Relaxed structures from a DFT study of the aqueous equilibrium [Ti(OH)4(H2O)2] + C4H6O4 ⇌ [Ti(C4H5O4)(OH)3(H2O)] + 2 H2O; ligand, in any protonation state: succinate

They can include metastable forms and fragments. Learned potentials proposed many of the starting structures.

A dissolved species (4 C, 12 H, 9 O and 1 Ti atoms, singlet), relaxed in B3LYP-D4 in a continuum of water:
26
pbc="F F F"
Ti 0.938 -0.148 -1.525
O -0.519 -0.125 -0.121
C -1.343 0.708 0.409
O -1.877 1.642 -0.222
C -1.643 0.514 1.885
C -0.778 -0.544 2.559
C 0.696 -0.276 2.413
O 1.194 0.832 2.276
O 1.441 -1.383 2.466
H -2.707 0.245 1.979
H -1.531 1.496 2.37
H -0.988 -0.563 3.643
H -0.993 -1.552 2.18
O 1.615 -1.735 -0.89
O 1.9 1.089 -0.574
O -0.393 1.44 -2.398
O -0.648 -1.387 -2.594
O 1.788 -0.058 -3.141
H 2.387 -1.143 2.413
H 1.621 -1.923 0.063
H 1.776 1.138 0.394
H -1.047 1.68 -1.682
H 0.083 2.254 -2.624
H -1.083 -0.907 -3.318
H -1.369 -1.661 -2.003
H 1.481 0.367 -3.957

A dissolved species (4 C, 10 H, 8 O and 1 Ti atoms, singlet), relaxed in B3LYP-D4 in a continuum of water:
23
pbc="F F F"
Ti 0.491 -1.06 -0.478
O 0.356 0.739 -1.229
C -0.546 1.649 -1.476
O -0.261 2.689 -2.076
C -1.954 1.38 -0.975
C -2.086 1.431 0.555
C -1.607 0.227 1.351
O -1.006 -0.733 0.705
O -1.809 0.169 2.565
H -2.277 0.395 -1.347
H -2.616 2.141 -1.409
H -3.146 1.568 0.821
H -1.563 2.311 0.965
O -0.138 -2.062 -1.609
O 1.814 0.109 1.325
O 2.502 -1.078 -1.251
O 1.168 -2.631 0.834
H 3.215 -0.741 -0.683
H 1.464 -3.46 0.423
H 2.825 -1.912 -1.629
H 1.838 -2.398 1.498
H 1.256 0.276 2.101
H 2.081 0.991 1.02

A dissolved species (4 C, 10 H, 8 O and 1 Ti atoms, singlet), relaxed in B3LYP-D4 in a continuum of water:
23
pbc="F F F"
Ti 1.58 -1.635 0.629
O 0.704 -0.289 -0.869
C -0.454 -0.682 -0.539
O -0.517 -1.6 0.347
C -1.698 -0.098 -1.142
C -1.603 1.403 -1.394
C -1.378 2.213 -0.141
O -1.552 3.531 -0.235
O -1.034 1.746 0.934
H -2.552 -0.348 -0.497
H -1.855 -0.611 -2.106
H -0.769 1.64 -2.077
H -2.516 1.766 -1.89
O 3.207 -0.839 0.396
O 0.976 0.097 1.923
O 1.744 -3.054 -0.514
O 1.663 -2.546 2.223
H 1.046 -3.726 -0.588
H 3.352 -0.051 -0.151
H 1.498 -2.085 3.061
H 0.273 0.705 1.602
H 1.731 0.663 2.149
H -1.847 3.8 -1.123

A dissolved species (4 C, 8 H, 7 O and 1 Ti atoms, singlet), relaxed in B3LYP-D4 in a continuum of water:
20
pbc="F F F"
Ti 0.312 0.969 0.861
O 1.245 -0.638 0.588
C 1.243 -1.895 0.206
O 1.909 -2.739 0.796
C 0.403 -2.264 -1.002
C -0.258 -1.123 -1.789
C -1.458 -0.525 -1.081
O -1.213 0.293 -0.08
O -2.611 -0.794 -1.403
H 1.067 -2.83 -1.674
H -0.352 -2.988 -0.651
H 0.476 -0.328 -1.991
H -0.604 -1.522 -2.751
O 1.519 2.079 0.114
O 0.228 0.911 2.667
O -0.988 2.715 0.92
H -1.892 2.562 1.242
H -0.1 1.644 3.214
H 1.734 2.979 0.412
H -0.659 3.494 1.401

A dissolved species with 12 outer waters (4 C, 36 H, 21 O and 1 Ti atoms, singlet), relaxed in B3LYP-D4 in a continuum of water:
62
pbc="F F F"
Ti 0.999 -0.016 -0.77
O -0.298 -0.435 0.877
C -1.052 0.291 1.604
O -1.76 1.224 1.134
C -1.102 0.013 3.09
C -0.14 -1.063 3.567
C 1.313 -0.749 3.307
O 1.745 0.379 3.085
O 2.096 -1.812 3.369
H -2.138 -0.269 3.335
H -0.922 0.972 3.601
H -0.239 -1.196 4.658
H -0.368 -2.041 3.119
O 2.105 -1.409 -0.31
O 1.73 1.308 0.336
O -0.722 1.254 -1.291
O -0.233 -1.566 -1.729
O 1.691 0.503 -2.332
H 3.08 -1.576 3.206
H 1.879 -2.223 0.211
H 1.791 1.07 1.282
H -1.236 1.383 -0.448
H -0.479 2.166 -1.625
H -1.021 -1.239 -2.222
H -0.573 -2.228 -1.075
H 1.391 0.943 -3.177
O -2.231 -0.196 -3.013
H -3.159 -0.299 -2.754
H -1.848 0.481 -2.403
O 1.024 3.95 0.438
H 0.242 3.949 1.037
H 1.312 3.003 0.414
O 4.657 -0.761 0.294
H 3.735 -1.007 0.017
H 5.239 -1.348 -0.211
O -4.117 0.074 0.023
H -3.313 0.525 0.352
H -4.298 0.485 -0.836
O -1.398 0.599 -5.497
H -1.775 0.264 -4.647
H -1.26 -0.193 -6.039
O 0.97 1.657 -4.623
H 0.133 1.264 -4.982
H 1.645 1.465 -5.291
O -0.029 3.714 -2.037
H -0.79 4.301 -2.158
H 0.347 3.947 -1.145
O -3.821 -2.673 -0.069
H -3.925 -1.689 -0.08
H -4.064 -2.96 -0.962
O -1.144 -3.04 0.379
H -0.93 -2.193 0.817
H -2.124 -3.002 0.242
O 1.528 -3.629 1.162
H 1.602 -3.204 2.036
H 0.568 -3.696 0.992
O 4.59 -1.292 2.935
H 5.134 -2.075 3.114
H 4.682 -1.122 1.957
O -1.234 3.773 2.092
H -1.954 4.367 1.832
H -1.53 2.878 1.811

A dissolved species with 12 outer waters (4 C, 36 H, 21 O and 1 Ti atoms, singlet), relaxed in B3LYP-D4 in a continuum of water:
62
pbc="F F F"
Ti -0.138 0.185 -0.329
O -1.294 -0.334 1.281
C -1.834 0.383 2.197
O -2.546 1.382 1.944
C -1.573 -0.004 3.639
C -0.622 -1.176 3.838
C 0.79 -0.936 3.359
O 1.267 0.173 3.141
O 1.49 -2.051 3.229
H -2.547 -0.232 4.099
H -1.206 0.901 4.148
H -0.545 -1.409 4.914
H -0.998 -2.09 3.357
O 0.842 -1.312 -0.027
O 0.822 1.421 0.642
O -1.786 1.541 -0.611
O -1.597 -1.179 -1.451
O 0.404 0.653 -2.051
H 2.424 -1.888 2.855
H 0.511 -2.135 0.427
H 1.114 1.108 1.524
H -2.223 1.682 0.267
H -1.525 2.427 -0.973
H -1.913 -0.697 -2.255
H -2.388 -1.432 -0.949
H -0.275 0.634 -2.769
O 2.246 -1.168 -3.114
H 1.671 -0.47 -2.724
H 2.807 -1.461 -2.37
O 0.249 -3.101 -2.726
H 0.949 -2.446 -2.955
H -0.411 -2.572 -2.236
O 3.854 -1.797 2.157
H 4.473 -2.459 2.501
H 3.754 -2.002 1.192
O 0.18 -3.628 1.148
H 0.689 -3.445 1.958
H 0.782 -4.127 0.55
O 3.312 -2.196 -0.51
H 3.049 -3.127 -0.665
H 2.434 -1.763 -0.346
O 1.745 -4.549 -0.93
H 1.178 -4.109 -1.615
H 1.866 -5.463 -1.23
O 1.439 3.125 -2.552
H 1.159 2.19 -2.39
H 1.584 3.183 -3.508
O -1.831 0.43 -3.634
H -2.24 1.334 -3.615
H -1.857 0.138 -4.557
O -0.983 3.978 -1.544
H -0.126 3.767 -1.988
H -0.716 4.189 -0.613
O -1.907 3.827 3.031
H -2.668 4.422 2.94
H -2.237 2.946 2.74
O -2.785 2.988 -3.493
H -3.707 3.049 -3.198
H -2.263 3.415 -2.781
O 0.01 4.083 1.005
H -0.667 4.052 1.72
H 0.31 3.15 0.908

A dissolved species with 12 outer waters (4 C, 34 H, 20 O and 1 Ti atoms, singlet), relaxed in B3LYP-D4 in a continuum of water:
59
pbc="F F F"
Ti 1.187 -1.189 0.135
O -0.192 -0.137 -1.202
C -1.219 -0.604 -0.618
O -1.009 -1.414 0.337
C -2.611 -0.22 -1.028
C -2.681 1.095 -1.799
C -2.242 2.284 -0.97
O -1.566 3.25 -1.566
O -2.507 2.387 0.223
H -3.24 -0.206 -0.127
H -2.991 -1.04 -1.661
H -2.103 1.038 -2.729
H -3.728 1.291 -2.085
O 2.787 -0.381 -0.323
O 0.8 0.667 1.225
O 1.239 -2.588 -1.026
O 1.413 -2.006 1.737
H 0.62 -3.369 -0.977
H 3.249 0.083 0.412
H 1.104 -1.652 2.623
H -0.038 0.79 1.744
H 0.878 1.482 0.651
H -1.354 3.094 -2.554
O -1.49 1.218 2.554
H -1.964 1.618 1.797
H -1.896 0.333 2.7
O 2.773 1.642 -2.136
H 2.875 0.856 -1.54
H 3.669 1.914 -2.385
O 1.671 -1.968 -3.738
H 1.528 -2.192 -2.792
H 1.34 -1.052 -3.818
O 0.389 -1.277 4.079
H -0.544 -1.378 3.797
H 0.488 -0.317 4.277
O 1.122 2.872 -0.278
H 1.723 2.566 -0.996
H 0.296 3.125 -0.726
O 0.498 1.495 4.495
H -0.21 1.609 3.825
H 1.299 1.834 4.067
O 0.663 0.763 -3.655
H 0.186 0.459 -2.851
H 1.495 1.131 -3.275
O -0.411 -4.697 -0.721
H -1.309 -4.471 -1.008
H -0.43 -4.624 0.267
O -0.163 -4.302 1.976
H -0.973 -3.939 2.369
H 0.435 -3.521 1.895
O -2.129 -1.452 2.808
H -2.998 -1.867 2.918
H -1.875 -1.578 1.864
O -0.9 2.937 -4.042
H -0.277 2.161 -4.003
H -0.358 3.694 -4.317
O 3.462 0.934 2.095
H 2.483 0.96 2.063
H 3.737 1.86 2.014

A dissolved species with 12 outer waters (4 C, 34 H, 20 O and 1 Ti atoms, singlet), relaxed in B3LYP-D4 in a continuum of water:
59
pbc="F F F"
Ti 0.825 -0.956 0.913
O -0.271 0.583 -0.176
C -1.369 -0.01 0.042
O -1.336 -1.012 0.833
C -2.65 0.398 -0.625
C -2.505 1.596 -1.555
C -2.162 2.872 -0.82
O -1.414 3.767 -1.433
O -2.58 3.104 0.313
H -3.399 0.573 0.162
H -3.002 -0.479 -1.191
H -1.768 1.397 -2.343
H -3.468 1.784 -2.06
O 2.415 -0.111 0.675
O 0.364 0.389 2.607
O 0.851 -2.063 -0.565
O 1.065 -2.23 2.216
H 0.08 -2.676 -0.669
H 2.516 0.743 0.168
H 0.659 -2.139 3.111
H -0.09 1.261 2.447
H 1.238 0.627 3.01
H -1.059 3.484 -2.356
O 0.86 -1.055 -3.067
H 0.945 -1.403 -2.139
H 1.469 -1.593 -3.596
O -0.429 3.148 -3.712
H 0.37 2.568 -3.536
H -0.084 3.945 -4.144
O -1.105 -5.665 0.787
H -0.185 -5.443 1.086
H -1.016 -6.48 0.271
O 0.951 4.024 0.344
H 0.486 3.64 1.121
H 0.243 4.114 -0.32
O -1.737 -2.219 -3.248
H -0.863 -1.777 -3.267
H -1.731 -2.708 -2.4
O -0.675 2.835 2.293
H -1.457 2.949 1.709
H -0.892 3.29 3.122
O 2.644 2.2 -0.673
H 2.043 2.89 -0.276
H 3.532 2.588 -0.668
O 1.373 -4.869 1.626
H 1.28 -3.903 1.826
H 2.004 -4.911 0.892
O 2.97 0.774 3.29
H 3.069 0.497 2.353
H 3.286 1.69 3.318
O 1.657 1.582 -3.192
H 1.375 0.638 -3.132
H 2.022 1.801 -2.304
O -1.553 -3.418 -0.687
H -1.822 -2.744 -0.035
H -1.461 -4.265 -0.182
O -0.358 -1.537 4.499
H 0.133 -1.399 5.323
H -0.282 -0.687 4.014
